Relaxed structures from a DFT study of S substituting for Si at the coincidence interface of Si-terminated CoSi2(111) with bcc Ta(110)

They can include metastable forms and reference structures, such as a clean host or a free molecule. Learned potentials proposed many of the starting structures, and made any amorphous part.

A periodic cell (Co40SSi79Ta64), relaxed in r2SCAN with the first 46 atoms held:
184
Lattice="-7.5171 6.51 0 -11.2757 -6.51 0 -0.9638 0.3663 21.6601" pbc="T T T"
Co -14.222 -3.535 0.444
Co -8.584 -0.28 0.444
Si -12.315 -4.67 0.644
Si -6.677 -1.415 0.644
Si -8.768 -4.629 0.677
Si -3.13 -1.374 0.677
Si -12.531 1.862 0.696
Si -6.893 5.117 0.696
Si -10.67 -1.389 0.8
Si -14.338 -1.29 0.833
Si -5.032 1.866 0.8
Si -8.7 1.965 0.833
Ta -9.664 -2.753 18.799
Ta -4.026 0.502 18.799
Ta -12.078 1.443 18.819
Ta -6.44 4.698 18.819
Ta -12.563 -4.245 18.931
Ta -6.924 -0.99 18.931
Ta -17.401 0.978 18.903
Ta -14.606 2.638 18.903
Ta -11.763 4.233 18.903
Ta -8.968 5.893 18.903
Ta -15.198 -3.142 18.991
Ta -12.2 -1.425 18.959
Ta -14.822 -0.315 18.952
Ta -9.559 0.113 18.991
Ta -6.562 1.83 18.959
Ta -9.183 2.94 18.952
Si -11.538 -5.493 20.914
Si -13.61 -2.161 20.919
Si -5.9 -2.238 20.914
Si -7.972 1.094 20.919
Si -15.421 1.192 20.938
Si -9.783 4.447 20.938
Si -9.727 -1.806 21.067
Si -11.273 0.977 21.098
Si -4.089 1.449 21.067
Si -5.635 4.232 21.098
Co -11.519 -3.186 21.329
Co -5.881 0.069 21.329
Co -7.893 -3.146 21.434
Co -13.409 0.112 21.387
Co -2.255 0.109 21.434
Co -7.771 3.367 21.387
Co -17.198 -0.037 21.517
Co -11.56 3.218 21.517
Si -10.674 -3.492 2.183
Si -6.949 -3.499 2.169
Si -16.326 -0.262 2.222
Si -12.576 -0.225 2.229
Si -5.035 -0.228 2.182
Si -1.313 -0.237 2.171
Si -10.697 3.004 2.22
Si -6.939 3.03 2.233
Si -14.58 -3.422 2.572
Si -8.956 -0.174 2.566
Co -8.831 -4.584 2.943
Co -12.617 -4.519 2.875
Co -6.982 -1.259 2.851
Co -3.196 -1.312 2.948
Co -12.606 1.938 2.966
Co -6.97 5.193 2.958
Co -10.789 -1.352 3.065
Co -14.459 -1.253 3.124
Co -5.137 1.914 3.064
Co -8.838 2.002 3.104
Si -10.733 -5.657 3.715
Si -8.824 -2.421 3.736
Si -5.096 -2.393 3.702
Si -3.198 0.842 3.779
Si -14.47 0.899 3.838
Si -6.98 0.873 3.85
Si -8.841 4.158 3.821
Si -12.619 -2.388 3.907
Si -10.767 0.89 3.862
Si -5.125 4.154 3.856
Si -12.622 -4.571 5.232
Si -6.961 -1.295 5.199
Si -8.818 -4.593 5.25
Si -10.76 -1.284 5.347
Si -3.193 -1.311 5.268
Si -12.614 1.925 5.298
Si -6.987 5.187 5.284
Si -14.483 -1.276 5.412
Si -8.872 1.979 5.378
Si -5.119 1.979 5.352
Co -10.76 -5.683 6.003
Co -8.798 -2.359 6.001
Co -5.104 -2.414 5.983
Co -3.19 0.903 6.08
Co -8.856 4.147 6.145
Co -14.485 0.902 6.178
Co -10.742 0.863 6.18
Co -6.999 0.851 6.152
Co -5.106 4.152 6.159
Co -12.612 -2.435 6.253
Si -10.635 -3.511 6.539
Si -5.051 -0.239 6.637
Si -14.556 -3.464 6.943
Si -6.996 -3.436 6.871
Si -16.404 -0.168 6.894
Si -8.875 -0.223 6.899
Si -1.372 -0.207 6.888
Si -10.749 3.057 6.867
Si -6.988 3.074 6.907
Si -12.631 -0.2 6.955
Si -5.14 -2.468 8.232
Si -8.947 -2.348 8.238
Si -10.877 -5.665 8.29
Si -3.298 0.915 8.338
Si -14.552 0.984 8.446
Si -7.193 1.033 8.352
Si -8.905 4.193 8.412
Si -5.159 4.204 8.426
Si -12.904 -2.289 8.48
Si -10.762 0.889 8.455
Co -10.997 -3.421 8.673
Co -5.4 -0.28 8.812
Co -10.805 3.154 9.241
Co -12.629 -0.188 9.346
Co -16.483 -0.021 9.263
Co -6.983 3.082 9.318
Co -14.677 -3.424 9.44
Co -7.103 -3.366 9.384
Co -8.904 -0.198 9.411
Co -1.496 -0.199 9.387
Si -9.25 -4.288 9.677
Si -10.775 -1.518 9.699
Si -3.574 -1.115 9.687
Si -5.187 1.701 9.72
Si -12.621 1.987 9.844
Si -6.987 5.247 9.834
Si -12.571 -4.433 9.859
Si -14.632 -1.095 9.86
Si -8.95 2.11 9.853
S -6.897 -1.179 10.081
Ta -10.984 -3.45 11.78
Ta -13.618 -2.355 11.843
Ta -5.341 -0.211 11.79
Ta -18.873 0.236 11.824
Ta -2.703 1.343 11.824
Ta -8.336 -1.913 11.852
Ta -16.289 -1.064 11.871
Ta -13.441 0.527 11.881
Ta -7.996 0.929 11.897
Ta -10.65 2.207 11.872
Ta -13.228 3.442 11.87
Ta -7.812 3.784 11.862
Ta -10.855 -0.582 11.974
Ta -15.974 1.739 11.958
Ta -5.245 2.659 11.983
Ta -10.332 4.989 11.987
Ta -12.495 -4.309 14.187
Ta -9.679 -2.684 14.218
Ta -12.277 -1.472 14.233
Ta -6.859 -1.061 14.211
Ta -14.856 -0.259 14.247
Ta -4.036 0.572 14.222
Ta -17.44 0.967 14.213
Ta -12.032 1.372 14.243
Ta -14.606 2.609 14.243
Ta -9.213 3.002 14.249
Ta -11.797 4.218 14.239
Ta -6.394 4.629 14.237
Ta -8.959 5.877 14.237
Ta -15.062 -3.091 14.252
Ta -9.431 0.163 14.268
Ta -6.634 1.786 14.255
Ta -11.113 -3.502 16.526
Ta -8.265 -1.869 16.55
Ta -5.472 -0.248 16.531
Ta -18.832 0.171 16.533
Ta -2.621 1.39 16.545
Ta -16.022 1.795 16.539
Ta -13.201 3.422 16.539
Ta -10.382 5.052 16.54
Ta -13.68 -2.282 16.587
Ta -16.251 -1.053 16.561
Ta -10.862 -0.654 16.566
Ta -13.453 0.551 16.552
Ta -8.041 0.974 16.593
Ta -10.614 2.203 16.567
Ta -5.221 2.6 16.565
Ta -7.812 3.811 16.551

A periodic cell (Co40SSi79Ta64), relaxed in r2SCAN with the first 46 atoms held:
184
Lattice="-7.5171 6.51 0 -11.2757 -6.51 0 -0.9638 0.3663 21.6601" pbc="T T T"
Co -14.222 -3.535 0.444
Co -8.584 -0.28 0.444
Si -12.315 -4.67 0.644
Si -6.677 -1.415 0.644
Si -8.768 -4.629 0.677
Si -3.13 -1.374 0.677
Si -12.531 1.862 0.696
Si -6.893 5.117 0.696
Si -10.67 -1.389 0.8
Si -14.338 -1.29 0.833
Si -5.032 1.866 0.8
Si -8.7 1.965 0.833
Ta -9.664 -2.753 18.799
Ta -4.026 0.502 18.799
Ta -12.078 1.443 18.819
Ta -6.44 4.698 18.819
Ta -12.563 -4.245 18.931
Ta -6.924 -0.99 18.931
Ta -17.401 0.978 18.903
Ta -14.606 2.638 18.903
Ta -11.763 4.233 18.903
Ta -8.968 5.893 18.903
Ta -15.198 -3.142 18.991
Ta -12.2 -1.425 18.959
Ta -14.822 -0.315 18.952
Ta -9.559 0.113 18.991
Ta -6.562 1.83 18.959
Ta -9.183 2.94 18.952
Si -11.538 -5.493 20.914
Si -13.61 -2.161 20.919
Si -5.9 -2.238 20.914
Si -7.972 1.094 20.919
Si -15.421 1.192 20.938
Si -9.783 4.447 20.938
Si -9.727 -1.806 21.067
Si -11.273 0.977 21.098
Si -4.089 1.449 21.067
Si -5.635 4.232 21.098
Co -11.519 -3.186 21.329
Co -5.881 0.069 21.329
Co -7.893 -3.146 21.434
Co -13.409 0.112 21.387
Co -2.255 0.109 21.434
Co -7.771 3.367 21.387
Co -17.198 -0.037 21.517
Co -11.56 3.218 21.517
Si -10.67 -3.493 2.181
Si -6.949 -3.496 2.17
Si -16.324 -0.264 2.222
Si -12.574 -0.229 2.229
Si -5.032 -0.236 2.181
Si -1.31 -0.242 2.169
Si -10.693 2.995 2.221
Si -6.937 3.023 2.231
Si -14.585 -3.439 2.57
Si -8.95 -0.179 2.569
Co -8.829 -4.584 2.944
Co -12.612 -4.521 2.869
Co -6.976 -1.26 2.87
Co -3.194 -1.323 2.947
Co -12.608 1.935 2.962
Co -6.967 5.187 2.958
Co -10.781 -1.352 3.066
Co -14.458 -1.266 3.115
Co -5.143 1.902 3.071
Co -8.831 1.994 3.109
Si -10.73 -5.66 3.708
Si -5.094 -2.403 3.707
Si -8.826 -2.427 3.751
Si -3.187 0.834 3.761
Si -14.47 0.889 3.824
Si -5.123 4.147 3.85
Si -8.837 4.151 3.815
Si -12.613 -2.395 3.892
Si -10.768 0.89 3.853
Si -6.982 0.874 3.892
Si -12.605 -4.572 5.221
Si -6.973 -1.3 5.215
Si -8.815 -4.606 5.255
Si -10.759 -1.294 5.345
Si -3.188 -1.332 5.259
Si -12.628 1.923 5.293
Si -6.984 5.177 5.283
Si -14.477 -1.299 5.4
Si -8.877 1.974 5.381
Si -5.119 1.97 5.351
Co -10.756 -5.696 5.996
Co -8.794 -2.375 6.03
Co -5.126 -2.424 5.998
Co -3.169 0.898 6.053
Co -8.862 4.132 6.145
Co -12.598 -2.438 6.234
Co -14.485 0.867 6.156
Co -10.751 0.878 6.167
Co -7.018 0.852 6.233
Co -5.095 4.134 6.156
Si -10.633 -3.531 6.553
Si -5.013 -0.259 6.56
Si -14.528 -3.465 6.928
Si -6.997 -3.486 6.88
Si -8.937 -0.258 6.852
Si -16.405 -0.193 6.887
Si -12.623 -0.21 6.947
Si -1.364 -0.22 6.882
Si -10.781 3.074 6.887
Si -6.983 3.111 6.876
Si -10.867 -5.676 8.284
Si -5.251 -2.4 8.286
Si -8.866 -2.333 8.305
Si -3.256 0.937 8.316
Si -14.553 0.922 8.422
Si -10.78 0.927 8.441
S -7.221 0.943 8.377
Si -5.157 4.14 8.431
Si -8.93 4.171 8.407
Si -12.859 -2.295 8.466
Co -10.946 -3.419 8.691
Co -5.382 -0.139 8.709
Co -12.616 -0.199 9.339
Co -16.499 -0.09 9.254
Co -7.025 2.961 9.281
Co -10.877 3.225 9.254
Co -7.114 -3.485 9.402
Co -14.616 -3.41 9.442
Co -1.48 -0.223 9.375
Co -8.909 -0.129 9.378
Si -9.242 -4.349 9.676
Si -10.744 -1.496 9.69
Si -3.644 -1.05 9.687
Si -5.085 1.726 9.767
Si -6.987 5.16 9.822
Si -12.535 -4.445 9.85
Si -6.869 -1.248 9.921
Si -14.616 -1.112 9.857
Si -12.613 1.967 9.851
Si -9.057 2.183 9.934
Ta -10.969 -3.446 11.776
Ta -8.354 -1.897 11.83
Ta -5.345 -0.187 11.806
Ta -18.853 0.221 11.796
Ta -2.697 1.347 11.808
Ta -13.245 3.482 11.841
Ta -13.605 -2.346 11.853
Ta -16.277 -1.061 11.873
Ta -13.452 0.534 11.878
Ta -7.994 0.92 11.876
Ta -10.688 2.224 11.927
Ta -7.814 3.794 11.886
Ta -10.878 -0.563 11.963
Ta -15.973 1.733 11.964
Ta -5.256 2.679 12.001
Ta -10.331 4.997 11.96
Ta -12.494 -4.309 14.184
Ta -9.681 -2.68 14.212
Ta -12.276 -1.47 14.238
Ta -6.867 -1.052 14.204
Ta -14.856 -0.253 14.249
Ta -4.036 0.579 14.216
Ta -17.444 0.969 14.209
Ta -14.61 2.62 14.241
Ta -11.804 4.233 14.225
Ta -6.394 4.632 14.241
Ta -8.96 5.881 14.225
Ta -15.059 -3.087 14.258
Ta -9.437 0.172 14.26
Ta -12.043 1.376 14.257
Ta -6.642 1.785 14.253
Ta -9.218 3.014 14.26
Ta -11.113 -3.501 16.524
Ta -8.265 -1.864 16.545
Ta -5.473 -0.247 16.528
Ta -18.837 0.172 16.529
Ta -2.622 1.392 16.541
Ta -16.026 1.798 16.539
Ta -13.203 3.429 16.538
Ta -10.382 5.058 16.54
Ta -13.68 -2.281 16.589
Ta -16.252 -1.051 16.564
Ta -10.862 -0.653 16.567
Ta -13.455 0.556 16.553
Ta -8.043 0.975 16.593
Ta -10.616 2.207 16.569
Ta -5.221 2.602 16.569
Ta -7.813 3.813 16.553

A slab (Co40SSi79Ta64), relaxed in r2SCAN with the first 46 atoms held:
184
Lattice="-7.5171 6.51 0 -11.2757 -6.51 0 0 0 32.52" pbc="T T F"
Ta -9.664 -2.753 13.342
Ta -4.026 0.502 13.342
Ta -9.884 -5.532 13.446
Ta -7.089 -3.872 13.446
Ta -4.246 -2.277 13.446
Ta -1.451 -0.617 13.446
Ta -12.078 1.443 13.362
Ta -6.44 4.698 13.362
Ta -12.563 -4.245 13.474
Ta -12.2 -1.425 13.501
Ta -6.924 -0.99 13.474
Ta -14.822 -0.315 13.495
Ta -9.559 0.113 13.534
Ta -6.562 1.83 13.501
Ta -9.183 2.94 13.495
Ta -3.922 3.368 13.534
Si -11.538 -5.493 15.456
Si -13.61 -2.161 15.462
Si -5.9 -2.238 15.456
Si -7.972 1.094 15.462
Si -15.421 1.192 15.481
Si -9.783 4.447 15.481
Si -9.727 -1.806 15.61
Si -11.273 0.977 15.641
Si -4.089 1.449 15.61
Si -5.635 4.232 15.641
Co -11.519 -3.186 15.871
Co -13.409 0.112 15.93
Co -5.881 0.069 15.871
Co -7.771 3.367 15.93
Co -7.893 -3.146 15.977
Co -2.255 0.109 15.977
Co -17.198 -0.037 16.06
Co -11.56 3.218 16.06
Co -9.548 0.086 16.647
Co -3.91 3.341 16.647
Si -13.279 -4.304 16.847
Si -7.641 -1.049 16.847
Si -9.732 -4.263 16.88
Si -4.094 -1.008 16.88
Si -13.495 2.228 16.899
Si -7.856 5.483 16.899
Si -11.634 -1.023 17.003
Si -15.302 -0.924 17.036
Si -5.996 2.232 17.003
Si -9.663 2.331 17.036
S -4.043 0.574 4.811
Ta -2.891 -1.45 6.433
Ta -5.193 2.595 6.439
Ta -11.299 -6.358 6.506
Ta -8.5 -4.724 6.514
Ta -11.066 -3.468 6.513
Ta -5.694 -3.12 6.508
Ta -13.674 -2.241 6.522
Ta -8.3 -1.88 6.511
Ta -16.262 -1.054 6.488
Ta -10.862 -0.635 6.524
Ta -5.563 -0.296 6.468
Ta -13.436 0.573 6.516
Ta -8.064 1.002 6.516
Ta -2.529 1.455 6.467
Ta -10.619 2.2 6.487
Ta -7.798 3.828 6.459
Ta -4.278 -2.27 8.729
Ta -1.461 -0.652 8.722
Ta -4.048 0.579 8.719
Ta -6.63 1.802 8.741
Ta -9.211 3.019 8.734
Ta -6.395 4.635 8.73
Ta -9.913 -5.538 8.766
Ta -12.483 -4.299 8.79
Ta -7.098 -3.905 8.771
Ta -15.088 -3.09 8.752
Ta -9.686 -2.676 8.776
Ta -12.268 -1.456 8.79
Ta -6.888 -1.056 8.789
Ta -14.854 -0.247 8.771
Ta -9.45 0.179 8.786
Ta -12.027 1.389 8.766
Ta -11.329 -6.345 11.077
Ta -8.501 -4.721 11.087
Ta -11.112 -3.495 11.09
Ta -5.674 -3.079 11.08
Ta -13.693 -2.281 11.133
Ta -8.266 -1.865 11.098
Ta -2.868 -1.452 11.066
Ta -16.258 -1.055 11.098
Ta -10.867 -0.637 11.112
Ta -5.473 -0.24 11.078
Ta -13.452 0.559 11.095
Ta -8.038 0.985 11.132
Ta -2.631 1.387 11.087
Ta -10.605 2.217 11.098
Ta -5.226 2.603 11.092
Ta -7.814 3.815 11.076
Si -11.635 -3.125 18.398
Si -7.906 -3.132 18.381
Si -17.289 0.115 18.429
Si -13.528 0.142 18.444
Si -5.994 0.126 18.393
Si -2.268 0.123 18.381
Si -11.649 3.367 18.429
Si -7.889 3.397 18.436
Si -9.879 0.184 18.775
Si -4.241 3.439 18.774
Co -13.564 -4.177 19.088
Co -9.793 -4.211 19.147
Co -4.152 -0.962 19.15
Co -7.924 -0.924 19.087
Co -13.56 2.315 19.169
Co -6.084 2.27 19.248
Co -7.923 5.57 19.167
Co -11.723 -0.983 19.262
Co -15.417 -0.888 19.3
Co -9.776 2.369 19.301
Si -11.683 -5.28 19.95
Si -9.787 -2.063 19.981
Si -6.046 -2.027 19.951
Si -7.917 1.214 20.046
Si -4.148 1.189 19.974
Si -15.435 1.274 19.995
Si -11.714 1.25 20.028
Si -9.792 4.526 20.009
Si -6.079 4.503 20.023
Si -13.558 -2.039 20.053
Si -13.553 -4.197 21.48
Si -9.803 -4.192 21.49
Si -7.92 -0.945 21.477
Si -4.15 -0.948 21.493
Si -13.568 2.324 21.52
Si -6.058 2.299 21.541
Si -7.927 5.576 21.509
Si -11.707 -0.955 21.568
Si -15.446 -0.932 21.589
Si -9.808 2.321 21.592
Co -11.688 -5.274 22.249
Co -13.587 -2.052 22.335
Co -9.795 -2.02 22.266
Co -6.045 -2.003 22.251
Co -15.452 1.246 22.291
Co -11.692 1.225 22.307
Co -7.933 1.204 22.314
Co -4.146 1.225 22.252
Co -9.791 4.498 22.314
Co -6.056 4.477 22.297
Si -11.679 -3.111 23.058
Si -7.92 -3.09 23.054
Si -17.333 0.147 23.061
Si -13.577 0.141 23.073
Si -9.812 0.137 23.099
Si -6.029 0.154 23.055
Si -2.284 0.155 23.068
Si -11.693 3.413 23.054
Si -7.92 3.385 23.076
Si -4.188 3.377 23.083
Si -4.157 1.225 24.549
Si -11.688 -5.266 24.567
Si -13.618 -2.059 24.632
Si -9.806 -2.028 24.578
Si -6.046 -1.974 24.576
Si -15.44 1.239 24.592
Si -11.698 1.229 24.603
Si -7.946 1.221 24.593
Si -9.768 4.459 24.621
Si -6.057 4.497 24.59
Co -11.69 -3.102 25.345
Co -7.909 -3.103 25.337
Co -17.332 0.166 25.348
Co -6.044 0.203 25.33
Co -11.696 3.415 25.333
Co -13.572 0.131 25.357
Co -9.82 0.138 25.393
Co -2.286 0.14 25.354
Co -7.89 3.372 25.354
Co -4.234 3.361 25.358
Si -13.546 -4.196 25.987
Si -9.804 -4.166 26.001
Si -7.932 -0.963 25.987
Si -4.171 -0.954 25.961
Si -15.447 -0.929 25.982
Si -11.698 -0.946 26.016
Si -13.562 2.314 25.994
Si -9.847 2.319 25.989
Si -7.931 5.589 25.982

A slab (Co40SSi79Ta64), relaxed in r2SCAN with the first 46 atoms held:
184
Lattice="-7.5171 6.51 0 -11.2757 -6.51 0 0 0 32.52" pbc="T T F"
Ta -9.664 -2.753 13.342
Ta -4.026 0.502 13.342
Ta -9.884 -5.532 13.446
Ta -7.089 -3.872 13.446
Ta -4.246 -2.277 13.446
Ta -1.451 -0.617 13.446
Ta -12.078 1.443 13.362
Ta -6.44 4.698 13.362
Ta -12.563 -4.245 13.474
Ta -12.2 -1.425 13.501
Ta -6.924 -0.99 13.474
Ta -14.822 -0.315 13.495
Ta -9.559 0.113 13.534
Ta -6.562 1.83 13.501
Ta -9.183 2.94 13.495
Ta -3.922 3.368 13.534
Si -11.538 -5.493 15.456
Si -13.61 -2.161 15.462
Si -5.9 -2.238 15.456
Si -7.972 1.094 15.462
Si -15.421 1.192 15.481
Si -9.783 4.447 15.481
Si -9.727 -1.806 15.61
Si -11.273 0.977 15.641
Si -4.089 1.449 15.61
Si -5.635 4.232 15.641
Co -11.519 -3.186 15.871
Co -13.409 0.112 15.93
Co -5.881 0.069 15.871
Co -7.771 3.367 15.93
Co -7.893 -3.146 15.977
Co -2.255 0.109 15.977
Co -17.198 -0.037 16.06
Co -11.56 3.218 16.06
Co -9.548 0.086 16.647
Co -3.91 3.341 16.647
Si -13.279 -4.304 16.847
Si -7.641 -1.049 16.847
Si -9.732 -4.263 16.88
Si -4.094 -1.008 16.88
Si -13.495 2.228 16.899
Si -7.856 5.483 16.899
Si -11.634 -1.023 17.003
Si -15.302 -0.924 17.036
Si -5.996 2.232 17.003
Si -9.663 2.331 17.036
Ta -11.328 -6.341 6.5
Ta -8.504 -4.713 6.5
Ta -11.089 -3.485 6.502
Ta -5.691 -3.085 6.5
Ta -13.674 -2.271 6.51
Ta -8.273 -1.862 6.5
Ta -2.866 -1.458 6.5
Ta -16.259 -1.053 6.503
Ta -10.856 -0.642 6.509
Ta -5.451 -0.23 6.502
Ta -13.435 0.574 6.502
Ta -8.036 0.985 6.51
Ta -2.635 1.393 6.5
Ta -10.622 2.202 6.503
Ta -5.218 2.613 6.509
Ta -7.797 3.829 6.503
Ta -9.916 -5.527 8.751
Ta -12.503 -4.304 8.758
Ta -7.096 -3.9 8.752
Ta -15.084 -3.084 8.772
Ta -9.684 -2.675 8.755
Ta -4.278 -2.272 8.751
Ta -12.268 -1.459 8.771
Ta -6.865 -1.049 8.758
Ta -1.458 -0.645 8.752
Ta -14.851 -0.242 8.763
Ta -9.447 0.171 8.772
Ta -4.046 0.581 8.755
Ta -12.029 1.385 8.759
Ta -6.63 1.796 8.77
Ta -9.213 3.013 8.763
Ta -6.391 4.64 8.759
Ta -11.319 -6.34 11.081
Ta -8.505 -4.711 11.08
Ta -11.114 -3.496 11.081
Ta -5.681 -3.085 11.081
Ta -13.685 -2.274 11.135
Ta -8.262 -1.864 11.09
Ta -2.867 -1.456 11.08
Ta -16.25 -1.046 11.1
Ta -10.862 -0.646 11.105
Ta -5.477 -0.241 11.08
Ta -13.452 0.56 11.088
Ta -8.047 0.981 11.135
Ta -2.625 1.391 11.09
Ta -10.612 2.209 11.1
Ta -5.225 2.609 11.105
Ta -7.814 3.815 11.088
Si -11.635 -3.128 18.398
Si -7.905 -3.131 18.381
Si -17.288 0.113 18.429
Si -13.527 0.142 18.443
Si -5.992 0.124 18.394
Si -2.267 0.121 18.382
Si -11.648 3.367 18.43
Si -7.887 3.395 18.437
Si -9.878 0.179 18.777
Si -4.242 3.435 18.775
Co -13.565 -4.179 19.088
Co -9.792 -4.213 19.144
Co -7.923 -0.924 19.089
Co -4.15 -0.962 19.151
Co -13.559 2.316 19.168
Co -6.084 2.266 19.249
Co -7.92 5.567 19.166
Co -11.724 -0.986 19.26
Co -15.416 -0.89 19.298
Co -9.775 2.363 19.298
Si -11.683 -5.283 19.947
Si -9.786 -2.066 19.982
Si -6.044 -2.026 19.957
Si -11.715 1.249 20.029
Si -4.15 1.187 19.987
Si -15.433 1.273 19.996
Si -9.791 4.521 20.007
Si -6.077 4.498 20.03
Si -13.56 -2.043 20.056
Si -7.916 1.212 20.056
Si -13.555 -4.204 21.481
Si -9.8 -4.195 21.489
Si -7.918 -0.946 21.48
Si -4.147 -0.949 21.496
Si -13.564 2.326 21.52
Si -6.055 2.294 21.541
Si -7.923 5.567 21.508
Si -11.707 -0.96 21.568
Si -15.446 -0.938 21.59
Si -9.803 2.313 21.59
Co -11.684 -5.279 22.241
Co -13.584 -2.057 22.332
Co -9.793 -2.028 22.265
Co -6.044 -2.002 22.253
Co -15.446 1.244 22.288
Co -11.693 1.22 22.305
Co -7.927 1.202 22.328
Co -4.149 1.223 22.271
Co -9.789 4.487 22.305
Co -6.054 4.468 22.308
Si -11.677 -3.116 23.062
Si -7.917 -3.095 23.06
Si -13.575 0.136 23.077
Si -9.824 0.123 23.091
Si -6.03 0.145 23.089
Si -2.267 0.14 23.062
Si -17.33 0.159 23.057
Si -11.693 3.409 23.062
Si -7.924 3.383 23.101
Si -4.18 3.379 23.108
Si -4.105 1.194 24.534
Si -11.681 -5.278 24.565
Si -13.619 -2.067 24.63
Si -9.807 -2.034 24.58
Si -6.039 -1.976 24.582
Si -15.441 1.24 24.593
Si -11.695 1.225 24.606
Si -7.981 1.19 24.572
Si -9.758 4.453 24.617
Si -6.054 4.538 24.563
Co -11.695 -3.114 25.346
Co -7.906 -3.099 25.341
Co -11.685 3.413 25.342
Co -13.576 0.126 25.359
Co -9.813 0.135 25.393
Co -2.277 0.131 25.357
Co -17.325 0.153 25.354
Co -6.035 0.251 25.398
Co -7.842 3.339 25.41
Co -4.276 3.331 25.417
Si -13.56 -4.204 26.01
Si -9.801 -4.174 26.01
Si -11.697 -0.953 26.015
Si -7.921 -0.954 26.009
Si -15.448 -0.947 26.003
Si -4.165 -0.95 25.985
Si -13.557 2.311 25.999
Si -9.829 2.315 26.009
Si -7.924 5.568 26.007
S -6.061 2.303 26.204
